Relaxed structures from a DFT study of these cases:
- an O vacancy near the interface of amorphous SiO2 on amorphous InGaZnO4 (model 2)
- an O vacancy with added 2 H near the interface of amorphous SiO2 on amorphous InGaZnO4 (model 2)

They can include metastable forms and reference structures, such as a clean host or a free molecule. Learned potentials proposed many of the starting structures, and made any amorphous part.

A periodic cell (Ga20H2In20O149Si35Zn20, charge +2), relaxed in r2SCAN:
246
Lattice="11 0 0 0 11 0 0 0 26.7144" pbc="T T T"
In 10.977 9.062 0.046
In 8.418 5.819 0.086
O 3.52 9.096 0.125
Zn 9.011 1.19 0.206
O 6.969 1.501 0.161
Zn 10.733 3.531 0.58
O 7.223 4.003 0.556
O 6.726 6.941 0.739
Zn 5.863 0.191 0.914
O 6.769 9.509 0.896
O 9.717 10.574 0.983
Ga 2.528 10.555 1.067
Zn 2.668 7.61 1.214
O 9.713 7.827 1.277
Zn 2.337 2.575 1.707
O 3.941 6.272 1.683
O 4.208 0.09 1.765
O 9.552 2.442 1.792
O 1.423 9.21 1.784
O 1.01 4.118 2
O 1.596 0.873 2.141
O 9.076 5.352 2.1
In 8.464 9.249 2.239
Zn 10.701 6.572 2.313
Zn 10.543 0.741 2.422
In 7.889 3.468 2.568
In 5.717 6.675 2.562
O 1.458 6.866 2.949
O 3.444 3.33 3.041
In 2.803 5.274 3.152
O 6.596 2.047 3.369
Ga 4.535 10.287 3.423
O 7.441 7.671 3.46
O 8.913 10.823 3.542
Ga 1.574 8.632 3.595
In 0.026 3.611 3.748
O 6.744 5.102 3.653
O 3.48 8.788 3.682
O 6.331 10.21 3.747
Ga 8.478 6.022 3.819
Zn 4.808 2.418 3.985
Zn 1.892 0.836 4.2
O 0.143 1.654 4.262
O 3.826 0.656 4.447
Ga 7.345 0.681 4.387
O 9.134 4.094 4.408
O 4.43 6.281 4.404
O 10.028 6.794 4.428
O 0.88 10.031 4.609
Zn 10.067 0.124 5.133
O 1.498 4.657 5.088
Zn 6.845 8.715 5.099
Ga 5.729 5.196 5.325
Ga 3.666 7.748 5.386
O 4.58 3.66 5.622
O 1.733 7.8 5.558
O 8.584 1.341 5.652
O 4.964 9.043 5.922
Ga 2.745 3.602 6.069
In 0.21 6.34 6.076
O 6.118 0.973 6.207
O 6.638 6.786 6.208
O 8.236 9.564 6.161
O 2.358 1.79 6.295
In 8.985 3.25 6.386
O 7.042 4.294 6.423
Ga 1.045 9.465 6.449
In 4.236 0.11 6.458
O 10.925 10.938 6.932
O 3.891 6.712 6.977
Zn 6.062 2.728 7.105
O 9.557 5.318 7.136
O 2.63 9.946 7.25
Zn 7.777 0.396 7.263
Ga 0.861 1.444 7.381
O 10.82 2.955 7.402
Ga 7.755 5.84 7.359
Zn 5.465 7.797 7.445
O 10.826 8.309 7.505
Ga 9.026 8.876 7.621
O 2.713 4.096 7.851
O 7.945 2.29 8.135
Ga 2.909 5.907 8.25
O 1.026 6.123 8.277
O 8.292 7.411 8.523
O 4.362 0.71 8.562
Zn 0.022 4.452 8.565
O 8.273 10.154 8.81
Zn 3.239 2.5 8.86
O 5.341 3.137 8.859
O 5.362 8.858 8.958
O 1.606 1.382 9.087
O 7.147 5.285 9.113
In 3.491 9.828 9.132
Ga 0.563 7.777 9.271
O 4.176 5.901 9.645
O 2.465 7.914 9.612
Ga 5.542 4.704 9.737
Ga 8.54 2.759 9.781
Ga 8.62 6.169 9.95
O 9.442 4.423 10.133
O 0.173 9.43 10.146
Zn 9.665 10.64 10.08
O 9.857 1.546 10.167
In 6.945 9.001 10.24
In 5.355 1.491 10.273
Ga 0.605 1.978 10.489
O 1.066 3.814 10.585
O 10.395 6.878 10.573
O 3.814 2.824 10.846
Ga 3.603 7.181 10.976
O 3.295 10.646 11.033
O 7.308 2.297 11.155
O 6.002 10.761 11.227
O 7.808 7.084 11.369
Zn 10.843 5.051 11.485
Ga 2.657 3.942 11.649
O 5.223 8.056 11.6
O 8.546 9.728 11.582
In 1.425 10.005 11.68
O 5.823 4.858 11.756
O 0.73 0.968 11.999
H 4.882 4.892 12.056
O 3.167 5.683 12.075
In 9.603 8.003 12.314
O 2.709 8.312 12.354
In 7.486 0.393 12.525
In 4.336 9.776 12.607
Zn 6.902 3.471 12.704
In 6.328 6.79 12.893
O 0.22 5.849 13.165
Zn 1.906 6.817 13.22
O 2.102 3.398 13.265
O 0.195 9.009 13.284
O 6.27 1.95 13.628
H 8.485 5.482 13.846
O 2.183 10.626 13.833
In 1.197 1.614 13.903
O 8.312 4.494 13.852
O 8.509 7.17 13.982
O 5.577 10.551 14.031
O 8.725 0.306 14.083
O 10.475 2.974 14.159
Si 1.004 9.736 14.517
Si 5.534 1.014 14.749
In 1.062 4.555 14.69
Si 9.286 3.662 14.955
O 4.007 1.484 15.056
O 2.188 6.267 15.217
O 0.054 10.913 15.174
Si 5.48 7.259 15.323
O 4.071 8.07 15.26
Si 9.42 10.692 15.36
Si 8.307 7.813 15.479
O 1.52 8.736 15.643
O 9.261 9.095 15.585
O 1.745 2.77 15.682
O 6.739 8.227 15.662
O 8.249 2.812 15.795
O 10.095 4.754 15.942
Si 2.647 7.627 15.985
O 6.367 1.04 16.146
Si 3.289 2.493 16.114
O 4.207 3.825 16.137
O 5.364 6.093 16.415
O 8.598 6.727 16.628
O 8.926 0.429 16.701
Si 7.78 1.561 16.739
Si 4.916 4.769 17.242
Si 9.526 5.591 17.291
O 3.162 1.828 17.559
O 2.871 7.629 17.561
O 6.221 4.118 17.883
O 8.742 4.546 18.196
O 10.686 6.27 18.154
O 0.771 0.794 18.344
O 7.708 2.082 18.251
O 3.867 5.039 18.422
Si 2.049 1.769 18.725
Si 7.515 3.621 18.709
Si 2.774 8.004 19.144
O 1.466 3.219 19.154
O 9.913 9.785 19.24
O 3.166 9.537 19.43
Si 10.914 0.053 19.526
O 1.292 7.632 19.644
Si 0.034 6.639 19.725
O 2.922 1.144 19.933
Si 3.982 5.504 19.986
O 3.792 7.098 19.986
O 10.012 1.167 20.302
O 7.441 3.7 20.301
O 0.335 5.231 20.474
O 9.864 7.479 20.475
O 1.049 10.49 20.545
Si 2.644 10.655 20.495
Si 1.42 4.019 20.577
O 5.439 5.264 20.556
Si 9.381 9.027 20.624
O 2.867 4.704 20.827
O 7.789 9.068 20.976
Si 6.52 4.45 21.411
O 1.131 2.936 21.744
O 7.845 0.585 21.845
Si 9.467 0.652 21.754
O 9.915 10.046 21.823
O 3.245 10.565 21.959
Si 7.298 10.069 22.197
O 5.754 3.343 22.285
O 7.343 5.503 22.276
O 5.704 9.951 22.276
O 10.117 1.615 22.866
Si 4.451 10.655 23.008
Si 0.547 2.341 23.131
O 4.912 1.14 23.427
O 9.622 5.024 23.396
O 8.814 7.449 23.363
Si 8.269 5.922 23.529
Si 5.267 2.686 23.652
O 7.883 9.802 23.693
O 1.423 1.278 24.011
O 3.897 3.382 24.218
O 0.523 3.546 24.191
O 0.928 6.072 24.279
O 3.919 9.929 24.339
Si 8.88 8.714 24.373
Si 10.787 4.937 24.484
O 6.429 2.91 24.773
O 3.205 7.38 24.807
O 10.325 9.207 24.824
O 7.568 5.685 24.936
Si 2.038 6.42 25.399
O 5.578 8.329 25.443
Si 4.002 8.687 25.353
Si 1.192 1.308 25.63
Si 3.43 3.569 25.748
O 8.163 8.248 25.783
O 2.722 5.005 25.942
O 10.243 4.934 26.038
O 10.761 1.866 26.154
O 1.516 10.849 26.24
O 2.346 2.406 26.284
Si 6.344 2.965 26.393
Si 6.737 8.28 26.532
O 1.286 7.191 26.608
O 4.733 3.225 26.703

A periodic cell (Ga20H2In20O149Si35Zn20, charge +2), relaxed in r2SCAN:
246
Lattice="11 0 0 0 11 0 0 0 26.7144" pbc="T T T"
In 10.981 9.062 0.049
In 8.428 5.831 0.1
O 3.517 9.105 0.114
Zn 9.014 1.192 0.213
O 6.976 1.508 0.169
Zn 10.736 3.533 0.585
O 7.224 4.012 0.566
O 6.728 6.951 0.742
Zn 5.869 0.201 0.921
O 6.771 9.516 0.903
O 9.72 10.574 0.991
Ga 2.53 10.559 1.066
Zn 2.675 7.618 1.214
O 9.713 7.823 1.276
Zn 2.337 2.577 1.712
O 3.945 6.28 1.685
O 4.212 0.088 1.767
O 9.556 2.446 1.801
O 1.428 9.212 1.786
O 1.013 4.122 2.005
O 1.599 0.873 2.143
O 9.082 5.354 2.113
In 8.466 9.25 2.244
Zn 10.705 6.575 2.321
Zn 10.547 0.741 2.429
In 7.892 3.471 2.575
In 5.723 6.677 2.565
O 3.448 3.335 3.04
O 1.46 6.87 2.958
In 2.806 5.278 3.15
O 6.6 2.045 3.368
Ga 4.54 10.286 3.425
O 7.447 7.672 3.468
Ga 1.575 8.636 3.6
O 8.917 10.818 3.553
O 6.749 5.104 3.66
O 3.481 8.791 3.688
In 0.027 3.616 3.752
Ga 8.482 6.025 3.833
O 6.335 10.208 3.752
Zn 4.812 2.419 3.983
Zn 1.898 0.837 4.202
O 0.151 1.659 4.263
O 3.832 0.657 4.447
Ga 7.347 0.682 4.393
O 9.14 4.103 4.423
O 4.437 6.287 4.403
O 10.033 6.797 4.442
O 0.88 10.035 4.613
Zn 10.075 0.138 5.139
O 1.503 4.661 5.085
Zn 6.851 8.717 5.107
Ga 5.73 5.2 5.331
Ga 3.667 7.75 5.388
O 4.585 3.661 5.616
O 1.733 7.807 5.571
O 8.589 1.35 5.651
O 4.964 9.045 5.928
Ga 2.751 3.605 6.06
In 0.212 6.34 6.09
O 6.123 0.966 6.202
O 6.648 6.798 6.218
O 8.23 9.559 6.189
O 2.369 1.793 6.292
In 8.988 3.261 6.396
O 7.035 4.299 6.432
In 4.241 0.107 6.459
Ga 1.043 9.472 6.456
O 10.936 10.953 6.937
O 3.908 6.7 6.968
Zn 6.07 2.718 7.103
O 9.54 5.345 7.176
Zn 7.789 0.396 7.267
O 2.629 9.956 7.254
Ga 0.873 1.458 7.38
O 10.835 2.974 7.393
Ga 7.736 5.842 7.383
Zn 5.463 7.804 7.451
O 10.814 8.325 7.53
Ga 9.009 8.873 7.656
O 2.729 4.092 7.843
O 7.946 2.292 8.115
Ga 2.918 5.903 8.238
O 1.04 6.127 8.242
O 4.379 0.7 8.574
Zn 0.04 4.455 8.584
O 8.234 7.449 8.612
Zn 3.281 2.502 8.837
O 8.277 10.169 8.833
O 5.339 3.092 8.862
O 5.349 8.844 8.978
O 1.646 1.403 9.082
O 7.115 5.293 9.117
In 3.486 9.837 9.139
Ga 0.568 7.777 9.268
O 4.162 5.87 9.649
O 2.471 7.923 9.585
Ga 5.521 4.665 9.736
Ga 8.544 2.703 9.771
Ga 8.594 6.121 9.987
O 9.884 1.502 10.098
Zn 9.675 10.596 10.118
O 9.405 4.374 10.156
In 6.97 8.939 10.223
O 0.195 9.405 10.218
In 5.329 1.46 10.325
Ga 0.605 1.989 10.458
O 1.037 3.835 10.514
O 10.388 6.842 10.501
O 3.886 2.944 10.911
Ga 3.583 7.181 10.951
O 3.33 10.704 11.038
O 7.338 2.193 11.138
O 6.01 10.692 11.221
Zn 10.81 5.025 11.485
O 7.864 6.936 11.513
Ga 2.61 4.019 11.609
O 5.237 7.965 11.588
O 8.553 9.624 11.599
O 5.882 4.691 11.72
In 1.453 10.071 11.721
O 0.712 1.018 11.991
H 5.053 4.241 11.976
O 2.974 5.774 12.022
In 9.695 7.913 12.304
O 2.724 8.383 12.341
In 7.478 0.319 12.53
In 4.396 9.74 12.564
Zn 7.181 3.403 12.716
In 6.227 6.581 12.857
O 0.09 5.991 13.105
O 1.943 3.496 13.191
Zn 1.825 6.917 13.194
O 0.199 9.017 13.33
O 6.255 1.929 13.549
O 8.266 4.548 13.819
O 2.123 10.711 13.845
In 1.136 1.687 13.903
O 5.556 10.549 14.033
O 8.721 0.297 14.081
H 8.606 6.136 14.06
O 10.428 3.039 14.189
O 8.646 7.136 14.162
Si 0.985 9.792 14.55
Si 5.515 1.041 14.701
In 0.956 4.634 14.661
Si 9.18 3.749 14.906
O 3.99 1.541 14.99
O 2.098 6.331 15.178
O 4.059 8.044 15.207
O 0.015 10.939 15.221
Si 5.465 7.232 15.288
Si 9.387 10.718 15.389
O 1.756 2.866 15.633
Si 8.282 7.836 15.638
O 6.711 8.223 15.625
O 9.216 9.122 15.649
O 1.551 8.818 15.677
O 8.228 2.865 15.827
O 10.014 4.85 15.914
Si 2.634 7.654 15.966
O 6.331 1.089 16.108
Si 3.286 2.537 16.071
O 4.247 3.835 16.14
O 5.353 6.115 16.424
O 8.868 0.463 16.71
Si 7.733 1.608 16.732
O 8.525 6.768 16.802
Si 4.932 4.784 17.252
Si 9.512 5.593 17.33
O 3.128 1.837 17.498
O 2.886 7.618 17.538
O 6.259 4.195 17.904
O 8.79 4.506 18.238
O 10.702 6.267 18.156
O 0.762 0.807 18.325
O 7.639 2.087 18.259
O 3.873 5.025 18.43
Si 2.047 1.779 18.691
Si 7.521 3.627 18.732
O 1.474 3.225 19.149
Si 2.789 8.001 19.123
O 9.922 9.791 19.233
O 3.178 9.536 19.407
Si 10.919 0.063 19.515
O 1.311 7.63 19.632
Si 0.051 6.64 19.725
O 2.942 1.146 19.879
Si 3.989 5.504 19.988
O 3.809 7.1 19.967
O 10.017 1.174 20.295
O 7.445 3.702 20.324
O 0.344 5.233 20.478
O 9.884 7.486 20.474
O 1.066 10.504 20.524
Si 2.662 10.666 20.463
Si 1.428 4.019 20.574
O 5.439 5.265 20.573
Si 9.396 9.032 20.62
O 2.87 4.711 20.831
O 7.805 9.068 20.974
Si 6.518 4.449 21.428
Si 9.475 0.657 21.747
O 1.142 2.933 21.741
O 7.854 0.587 21.838
O 9.932 10.054 21.815
O 3.268 10.596 21.926
Si 7.309 10.071 22.192
O 5.75 3.336 22.294
O 7.333 5.503 22.299
O 5.715 9.95 22.271
O 10.123 1.62 22.861
Si 4.458 10.654 22.996
Si 0.554 2.343 23.129
O 4.925 1.129 23.447
O 9.621 5.026 23.406
O 8.815 7.451 23.37
Si 8.269 5.926 23.543
Si 5.27 2.68 23.663
O 7.896 9.809 23.688
O 1.425 1.28 24.014
O 3.897 3.373 24.226
O 0.527 3.549 24.189
O 0.93 6.073 24.285
O 3.904 9.909 24.307
Si 8.885 8.72 24.376
Si 10.79 4.937 24.489
O 6.432 2.917 24.782
O 3.215 7.369 24.814
O 10.331 9.207 24.827
O 7.574 5.695 24.954
Si 4.002 8.688 25.345
Si 2.042 6.417 25.406
O 5.582 8.347 25.443
Si 1.191 1.31 25.632
Si 3.432 3.565 25.755
O 8.164 8.264 25.787
O 2.722 5 25.949
O 10.248 4.934 26.044
O 10.76 1.869 26.157
O 1.512 10.851 26.243
O 2.347 2.403 26.29
Si 6.349 2.973 26.402
Si 6.738 8.291 26.534
O 1.291 7.191 26.613
O 4.736 3.226 26.712

A periodic cell (Ga20H2In20O149Si35Zn20, charge +2), relaxed in r2SCAN:
246
Lattice="11 0 0 0 11 0 0 0 26.7144" pbc="T T T"
In 10.982 9.07 0.038
O 6.977 1.532 0.14
In 8.442 5.857 0.104
O 3.523 9.105 0.126
Zn 9.018 1.199 0.204
Zn 10.738 3.542 0.581
O 7.226 4.037 0.565
O 6.737 6.971 0.742
Zn 5.874 0.232 0.919
O 6.771 9.54 0.892
O 9.723 10.576 0.975
Ga 2.53 10.565 1.066
Zn 2.673 7.618 1.218
O 9.71 7.818 1.256
Zn 2.343 2.573 1.72
O 3.945 6.276 1.679
O 4.215 0.097 1.76
O 9.553 2.449 1.787
O 1.424 9.218 1.782
O 1.016 4.116 2.005
O 1.6 0.874 2.145
O 9.087 5.356 2.111
In 8.464 9.247 2.231
Zn 10.698 6.584 2.329
Zn 10.543 0.74 2.424
In 7.889 3.473 2.567
In 5.722 6.672 2.561
O 1.462 6.872 2.944
O 3.459 3.336 3.039
In 2.804 5.274 3.147
O 6.595 2.035 3.342
Ga 4.537 10.288 3.415
O 7.448 7.669 3.455
O 8.91 10.822 3.526
Ga 1.578 8.636 3.595
In 0.017 3.602 3.744
O 6.744 5.099 3.652
O 3.482 8.79 3.683
Ga 8.478 6.02 3.83
O 6.329 10.205 3.759
Zn 4.816 2.414 3.993
Zn 1.885 0.834 4.218
O 0.125 1.643 4.252
O 3.829 0.654 4.441
Ga 7.346 0.681 4.374
O 9.129 4.091 4.409
O 4.432 6.278 4.4
O 10.034 6.79 4.431
O 0.873 10.025 4.611
Zn 10.052 0.099 5.135
O 1.495 4.646 5.077
Zn 6.849 8.705 5.103
Ga 5.724 5.184 5.327
Ga 3.667 7.74 5.387
O 8.579 1.335 5.644
O 4.571 3.651 5.622
O 1.734 7.794 5.558
O 4.966 9.028 5.933
Ga 2.735 3.568 6.043
In 0.22 6.321 6.076
O 8.268 9.552 6.131
O 6.11 1 6.209
O 6.644 6.788 6.194
O 2.324 1.763 6.258
In 4.249 0.103 6.449
In 8.973 3.244 6.386
O 7.031 4.287 6.423
Ga 1.047 9.457 6.45
O 10.913 10.922 6.938
O 3.888 6.681 6.97
O 9.559 5.315 7.132
Zn 7.755 0.398 7.248
Zn 6.051 2.743 7.18
O 2.633 9.953 7.233
Ga 0.844 1.435 7.377
O 10.814 2.952 7.397
Ga 7.755 5.844 7.352
Zn 5.458 7.764 7.45
O 10.839 8.311 7.529
Ga 9.027 8.876 7.613
O 2.699 4.029 7.831
O 7.935 2.291 8.128
Ga 2.926 5.821 8.223
O 1.047 6.095 8.27
O 8.318 7.419 8.529
O 4.386 0.712 8.56
Zn 10.998 4.443 8.579
O 8.243 10.161 8.776
Zn 3.239 2.465 8.868
O 5.332 3.146 8.943
O 5.34 8.837 8.955
O 1.596 1.328 9.078
O 7.104 5.337 9.071
In 3.493 9.846 9.115
Ga 0.549 7.736 9.265
O 4.138 5.868 9.644
O 2.413 7.992 9.628
Ga 8.522 2.726 9.786
Ga 5.564 4.708 9.857
Ga 8.565 6.145 9.959
Zn 9.64 10.681 10.016
O 9.892 1.557 10.122
O 9.388 4.399 10.138
In 6.91 9.008 10.237
In 5.321 1.488 10.336
O 0.016 9.319 10.285
Ga 0.637 1.987 10.486
O 1.047 3.813 10.605
O 10.405 6.794 10.571
O 3.67 2.691 10.865
Ga 3.56 7.172 10.927
O 3.294 10.657 11.021
O 7.326 2.188 11.15
O 5.958 10.726 11.28
O 7.81 7.14 11.373
Zn 10.776 4.985 11.508
O 8.499 9.81 11.519
O 5.167 7.989 11.588
In 1.426 10.032 11.635
Ga 2.699 3.974 11.659
O 5.945 4.759 11.68
O 0.713 0.963 12.001
O 2.91 5.767 11.997
In 9.608 8.138 12.105
O 2.667 8.365 12.344
In 7.502 0.426 12.52
In 4.355 9.752 12.578
Zn 6.961 3.482 12.702
In 6.182 6.515 12.739
Zn 1.619 6.938 12.928
O 0.149 5.831 13.219
O 0.158 8.997 13.243
O 2.097 3.408 13.275
O 6.287 1.895 13.617
O 8.278 4.493 13.793
In 1.197 1.595 13.9
H 8.688 6.146 13.924
O 2.157 10.611 13.876
O 8.711 7.144 14.027
O 8.741 0.14 14.077
O 10.43 2.934 14.149
O 5.454 10.52 14.106
Si 0.991 9.664 14.489
In 0.93 4.497 14.634
Si 5.521 1.003 14.751
Si 9.176 3.666 14.857
O 4.027 1.588 15.068
O 4.086 7.887 15.144
Si 5.542 7.135 15.187
O 0.065 10.782 15.254
O 1.511 8.456 15.433
Si 9.422 10.618 15.397
Si 8.318 7.763 15.531
O 6.75 8.168 15.526
O 1.703 2.765 15.69
O 2.285 6.013 15.697
O 9.259 9.029 15.69
O 8.239 2.789 15.806
O 10.047 4.729 15.909
H 2.98 5.347 15.923
Si 2.742 7.613 16.027
O 6.357 1.015 16.15
Si 3.251 2.539 16.117
O 4.051 3.971 16.172
O 5.453 6.055 16.385
O 8.921 0.403 16.702
Si 7.775 1.537 16.73
O 8.518 6.652 16.662
Si 4.953 4.792 17.269
Si 9.5 5.524 17.279
O 3.18 1.897 17.575
O 3.021 7.881 17.559
O 6.186 4.016 17.884
O 10.649 6.244 18.134
O 8.722 4.491 18.204
O 7.704 2.025 18.261
O 0.793 0.861 18.359
O 3.92 5.182 18.428
Si 2.063 1.842 18.741
Si 7.505 3.558 18.718
O 1.484 3.297 19.155
Si 2.805 8.112 19.166
O 9.942 9.848 19.235
Si 10.926 0.124 19.537
O 1.291 7.69 19.501
O 3.189 9.628 19.51
Si 0.043 6.687 19.674
O 2.934 1.236 19.959
Si 4.008 5.589 20.012
O 3.77 7.177 20.037
O 10.007 1.228 20.303
O 7.405 3.68 20.305
O 9.893 7.539 20.442
O 0.387 5.317 20.473
Si 2.652 10.759 20.548
Si 1.447 4.086 20.587
O 5.472 5.342 20.559
Si 9.397 9.082 20.609
O 1.058 10.581 20.573
O 2.908 4.748 20.828
O 7.803 9.116 20.956
Si 6.519 4.472 21.414
O 1.14 3.002 21.748
O 7.849 0.627 21.848
Si 9.47 0.701 21.755
O 9.923 10.096 21.814
O 3.248 10.684 22.009
Si 7.304 10.106 22.186
O 5.714 3.387 22.281
O 7.369 5.496 22.283
O 5.706 9.992 22.261
O 10.129 1.663 22.863
Si 4.478 10.701 23.035
Si 0.562 2.382 23.134
O 9.643 5.049 23.402
O 8.812 7.472 23.351
O 4.976 1.166 23.478
Si 8.286 5.941 23.537
Si 5.275 2.729 23.666
O 7.889 9.826 23.677
O 1.432 1.308 24.005
O 3.891 3.398 24.223
O 0.543 3.575 24.205
O 0.94 6.099 24.275
O 3.94 9.952 24.346
Si 8.883 8.737 24.364
Si 10.803 4.964 24.495
O 6.443 2.988 24.771
O 3.215 7.402 24.797
O 10.331 9.221 24.812
O 7.595 5.716 24.949
Si 2.05 6.444 25.396
O 5.585 8.341 25.441
Si 4.011 8.704 25.356
Si 1.199 1.327 25.627
Si 3.431 3.588 25.756
O 8.164 8.286 25.776
O 2.729 5.028 25.943
O 10.26 4.958 26.047
O 10.765 1.88 26.148
O 1.526 10.866 26.233
O 2.349 2.424 26.288
Si 6.354 3.005 26.392
Si 6.742 8.307 26.531
O 1.296 7.215 26.601
O 4.74 3.246 26.703

A periodic cell (Ga20H2In20O149Si35Zn20, charge +2), relaxed in r2SCAN:
246
Lattice="11 0 0 0 11 0 0 0 26.7144" pbc="T T T"
In 10.984 9.071 0.028
O 6.975 1.527 0.132
In 8.435 5.853 0.095
O 3.522 9.104 0.127
Zn 9.017 1.197 0.194
Zn 10.735 3.543 0.579
O 7.226 4.032 0.554
O 6.737 6.97 0.742
Zn 5.869 0.227 0.902
O 6.77 9.537 0.892
O 9.726 10.575 0.964
Ga 2.529 10.567 1.059
Zn 2.671 7.616 1.215
O 9.718 7.819 1.251
Zn 2.348 2.583 1.707
O 3.947 6.283 1.686
O 4.215 0.102 1.753
O 9.55 2.445 1.779
O 1.432 9.22 1.786
O 1.014 4.12 2.003
O 1.599 0.882 2.135
O 9.083 5.358 2.101
In 8.473 9.244 2.22
Zn 10.706 6.582 2.32
Zn 10.545 0.745 2.412
In 7.889 3.474 2.557
In 5.723 6.68 2.563
O 1.468 6.873 2.947
O 3.471 3.344 3.02
In 2.813 5.279 3.159
O 6.594 2.04 3.341
Ga 4.537 10.301 3.41
O 7.449 7.673 3.453
O 8.918 10.823 3.512
Ga 1.597 8.636 3.599
In 0.03 3.608 3.748
O 6.743 5.102 3.652
O 3.499 8.8 3.706
Ga 8.479 6.021 3.82
O 6.324 10.208 3.77
Zn 4.815 2.426 3.999
Zn 1.889 0.839 4.2
O 0.137 1.648 4.257
O 3.826 0.663 4.437
Ga 7.355 0.679 4.352
O 9.131 4.085 4.393
O 4.433 6.288 4.412
O 10.038 6.788 4.416
O 0.878 10.027 4.61
Zn 10.064 0.101 5.128
O 1.502 4.652 5.088
Zn 6.841 8.704 5.101
Ga 5.723 5.183 5.327
Ga 3.683 7.744 5.417
O 8.577 1.319 5.632
O 4.568 3.662 5.622
O 1.754 7.8 5.558
O 4.98 9.033 5.982
Ga 2.744 3.6 6.085
In 0.23 6.34 6.061
O 8.271 9.551 6.109
O 6.104 1.012 6.226
O 6.644 6.778 6.195
O 2.362 1.782 6.291
In 8.973 3.228 6.359
O 7.03 4.271 6.418
Ga 1.049 9.464 6.447
In 4.238 0.128 6.451
O 10.927 10.936 6.941
O 3.902 6.679 7.003
O 9.556 5.301 7.093
Zn 7.753 0.383 7.235
Zn 6.062 2.743 7.212
O 2.633 9.956 7.238
Ga 7.749 5.816 7.345
Ga 0.87 1.441 7.384
O 10.818 2.942 7.376
Zn 5.483 7.756 7.473
O 10.844 8.298 7.488
Ga 9.034 8.856 7.578
O 2.721 4.071 7.869
O 7.959 2.286 8.114
Ga 2.923 5.879 8.29
O 1.025 6.098 8.262
Zn 10.95 4.475 8.494
O 8.334 7.389 8.481
O 4.412 0.656 8.576
O 8.26 10.134 8.757
Zn 3.283 2.493 8.886
O 5.343 3.12 8.986
O 1.624 1.39 9.088
O 7.137 5.292 9.085
O 5.321 8.682 9.082
In 3.507 9.788 9.103
Ga 0.596 7.758 9.255
O 2.513 7.848 9.559
O 4.128 5.784 9.74
Ga 8.549 2.727 9.765
Ga 5.611 4.679 9.926
Ga 8.621 6.152 9.914
Zn 9.733 10.64 9.931
O 9.903 1.545 10.138
O 9.465 4.41 10.081
O 0.261 9.448 10.088
In 5.341 1.401 10.343
In 6.972 8.965 10.263
Ga 0.636 2.009 10.489
O 10.446 6.877 10.594
O 1.103 3.822 10.709
O 3.717 2.611 10.912
Ga 3.745 7.206 10.92
O 3.392 10.594 11.024
O 7.339 2.171 11.108
O 7.843 7.128 11.287
O 6.045 10.668 11.311
Zn 10.781 5.024 11.494
O 8.634 9.803 11.459
In 1.488 10.074 11.633
Ga 2.701 3.812 11.73
O 5.931 4.785 11.756
O 5.288 7.913 11.752
O 0.771 0.997 12.011
O 3.122 5.655 12.179
In 9.545 8.087 12.244
O 2.715 8.291 12.236
In 7.634 0.437 12.445
In 4.444 9.691 12.603
Zn 6.863 3.396 12.697
H 3.857 5.564 12.805
In 6.566 6.458 12.93
Zn 1.545 7.071 12.936
O 0.221 5.837 13.199
O 0.236 8.959 13.204
O 2.146 3.393 13.384
O 6.263 1.769 13.554
O 8.203 4.441 13.651
O 2.182 10.582 13.848
In 1.156 1.585 13.947
O 8.44 7.456 13.898
O 8.8 0.147 14.042
O 10.403 2.971 14.109
O 5.355 10.448 14.223
Si 1.02 9.652 14.478
In 0.891 4.493 14.678
Si 5.508 0.955 14.759
Si 9.112 3.719 14.765
O 4.045 1.624 15.085
O 4.031 7.786 15.109
O 0.094 10.781 15.223
Si 5.53 7.111 15.261
Si 8.229 7.886 15.448
O 1.496 8.426 15.418
Si 9.441 10.657 15.397
O 6.644 8.231 15.642
O 1.659 2.723 15.732
O 8.172 2.86 15.738
O 9.991 4.759 15.842
O 2.212 5.977 15.761
O 9.215 9.107 15.772
H 2.901 5.302 16.003
Si 2.714 7.571 16.038
O 6.391 1.009 16.13
Si 3.226 2.535 16.132
O 3.966 4.003 16.199
O 5.396 6.08 16.507
O 8.498 6.715 16.519
O 8.998 0.538 16.656
Si 7.789 1.604 16.69
Si 9.423 5.593 17.188
Si 4.873 4.793 17.323
O 3.182 1.889 17.591
O 3.013 7.882 17.557
O 6.073 3.956 17.92
O 8.596 4.596 18.116
O 10.581 6.264 18.079
O 7.731 2.083 18.224
O 0.786 0.865 18.369
O 3.832 5.163 18.482
Si 7.46 3.602 18.687
Si 2.06 1.84 18.753
O 1.485 3.299 19.159
Si 2.768 8.109 19.162
O 9.92 9.864 19.226
Si 10.906 0.134 19.54
O 1.249 7.679 19.457
O 3.145 9.627 19.503
Si 10.989 6.685 19.62
O 2.92 1.232 19.978
Si 3.949 5.595 20.056
O 3.719 7.185 20.06
O 9.988 1.236 20.31
O 7.398 3.73 20.277
O 0.33 5.312 20.418
O 9.855 7.542 20.407
Si 1.399 4.094 20.582
O 5.419 5.346 20.59
Si 9.368 9.085 20.59
O 1.03 10.587 20.586
Si 2.625 10.752 20.554
O 2.843 4.772 20.884
O 7.776 9.117 20.946
Si 6.504 4.486 21.405
O 1.078 3.007 21.738
O 7.825 0.627 21.847
Si 9.446 0.699 21.756
O 9.893 10.091 21.805
O 3.226 10.66 22.014
Si 7.285 10.103 22.181
O 5.731 3.375 22.269
O 7.353 5.508 22.278
O 5.688 9.985 22.262
O 10.101 1.649 22.877
Si 4.461 10.698 23.032
Si 0.531 2.38 23.131
O 8.809 7.473 23.348
O 9.631 5.05 23.399
O 4.954 1.167 23.464
Si 8.276 5.945 23.53
Si 5.275 2.726 23.653
O 7.874 9.823 23.673
O 1.418 1.309 23.995
O 3.896 3.408 24.211
O 0.527 3.572 24.204
O 0.933 6.097 24.273
Si 8.876 8.741 24.358
O 3.934 9.957 24.355
Si 10.793 4.964 24.491
O 6.442 2.977 24.761
O 3.21 7.404 24.794
O 10.323 9.229 24.806
O 7.584 5.719 24.942
Si 2.046 6.442 25.391
O 5.581 8.339 25.442
Si 4.008 8.704 25.355
Si 1.197 1.328 25.618
Si 3.433 3.59 25.743
O 8.162 8.287 25.773
O 2.728 5.028 25.938
O 10.254 4.959 26.045
O 10.766 1.88 26.148
O 1.526 10.867 26.225
O 2.351 2.424 26.275
Si 6.353 2.999 26.382
Si 6.74 8.305 26.529
O 1.294 7.215 26.598
O 4.739 3.244 26.692
